Relaxed point defects in CaN6Be8 (C2/m)

Each is one defect in a periodic cell, named by the atoms that it adds and removes. Nearby atoms may have rearranged, and its site needn't be the most stable one. Unless it was free, the lattice is the bulk crystal's, which may come from another functional.

One N vacancy (Be64Ca8N47), relaxed in r2SCAN:
119
Lattice="4.3547 4.4389 7.7629 9.7181 -2.9593 0.0004 24.7997 -1.4796 -7.7617" pbc="T T T"
N 31.38 -2.962 -6.897
N 28.743 -2.957 -5.683
N 23.933 -1.481 -5.695
Be 30.531 -2.967 -5.541
Be 25.683 -1.48 -5.496
Be 24.196 -2.961 -4.94
Be 33.914 -2.959 -4.94
Be 19.327 -1.482 -4.933
Be 29.048 -1.48 -4.932
Be 27.627 -2.957 -4.381
N 21.034 -1.475 -4.36
Be 22.775 -1.478 -4.394
N 30.749 -1.479 -4.357
Be 32.488 -1.484 -4.39
N 25.899 -0.009 -4.352
Be 27.627 -0.003 -4.384
N 25.897 -2.951 -4.348
Be 21.458 -2.954 -3.382
N 23.192 -2.957 -3.409
Be 16.604 -1.483 -3.365
N 18.339 -1.477 -3.407
N 28.059 -1.479 -3.41
Be 21.46 -0.001 -3.373
N 23.196 -0.006 -3.42
Be 26.327 -1.479 -3.349
Be 20.043 -1.477 -2.828
Be 29.761 -1.482 -2.826
Be 15.178 0.003 -2.829
Be 24.898 -0.002 -2.828
Be 18.571 -2.96 -2.217
Be 13.702 -1.484 -2.21
Be 23.421 -1.479 -2.221
Be 33.143 -1.472 -2.218
Be 18.573 -0.004 -2.214
Be 28.292 0.003 -2.216
N 15.464 -1.477 -2.08
N 25.191 -1.479 -2.082
N 10.624 0 -2.089
N 20.339 0 -2.086
N 30.059 0.001 -2.085
N 25.192 1.478 -2.088
N 22.579 -1.485 -0.858
N 8.007 -0.002 -0.858
N 17.723 0 -0.857
N 27.446 0.002 -0.858
N 22.58 1.486 -0.857
Be 7.099 -1.478 -0.825
N 12.841 -1.501 -0.824
Be 16.819 -1.48 -0.821
Be 26.537 -1.476 -0.822
Be 11.938 0.013 -0.834
Be 21.666 0.001 -0.827
Be 31.374 -0.013 -0.83
Be 26.536 1.474 -0.829
Ca 9.716 -1.479 -0.011
Ca 19.435 -1.477 0.006
Ca 4.88 -0.001 0.013
Ca 14.614 0.013 -0.031
Ca 24.296 0.001 -0.003
Ca 34.049 -0.011 -0.025
Ca 19.432 1.477 0.01
Ca 29.153 1.477 -0.01
Be 12.403 -1.38 0.841
Be 7.49 -0.001 0.833
Be 17.205 0.001 0.835
Be 26.921 0.002 0.832
Be 31.838 1.382 0.843
Be 12.352 1.486 0.831
Be 22.07 1.473 0.834
Be 26.927 2.957 0.821
N 16.292 -1.479 0.861
N 11.43 -0.006 0.865
N 21.151 0 0.865
N 30.866 0.006 0.869
N 16.293 1.482 0.859
N 26.014 1.481 0.861
N 13.662 -1.482 2.078
N 8.82 0.003 2.092
N 18.534 0.001 2.097
N 13.674 1.48 2.085
N 23.391 1.48 2.09
N 18.537 2.956 2.095
Be 10.579 -0.002 2.225
Be 20.303 -0.001 2.225
Be 5.73 1.484 2.218
Be 15.435 1.481 2.208
Be 25.159 1.483 2.215
Be 20.297 2.959 2.228
Be 13.963 0.004 2.827
Be 23.686 0 2.828
Be 9.109 1.482 2.834
Be 18.827 1.478 2.836
N 15.668 -0.003 3.406
Be 17.407 -0.007 3.379
N 10.813 1.48 3.416
Be 12.548 1.483 3.373
N 20.53 1.481 3.422
Be 22.267 1.479 3.379
N 15.671 2.957 3.408
Be 17.408 2.968 3.375
Be 11.242 0.003 4.394
N 12.978 0.001 4.355
Be 6.376 1.474 4.386
N 8.107 1.483 4.366
Be 16.087 1.482 4.354
N 17.822 1.48 4.372
Be 11.237 2.961 4.398
N 12.976 2.956 4.359
Be 9.818 1.48 4.935
Be 19.535 1.479 4.941
Be 4.959 2.955 4.931
Be 14.678 2.963 4.931
Be 13.194 1.481 5.536
Be 8.338 2.958 5.555
N 14.986 1.48 5.681
N 10.101 2.959 5.688
Be 16.353 1.479 6.769
N 12.357 1.479 6.897
N 7.476 2.981 6.941
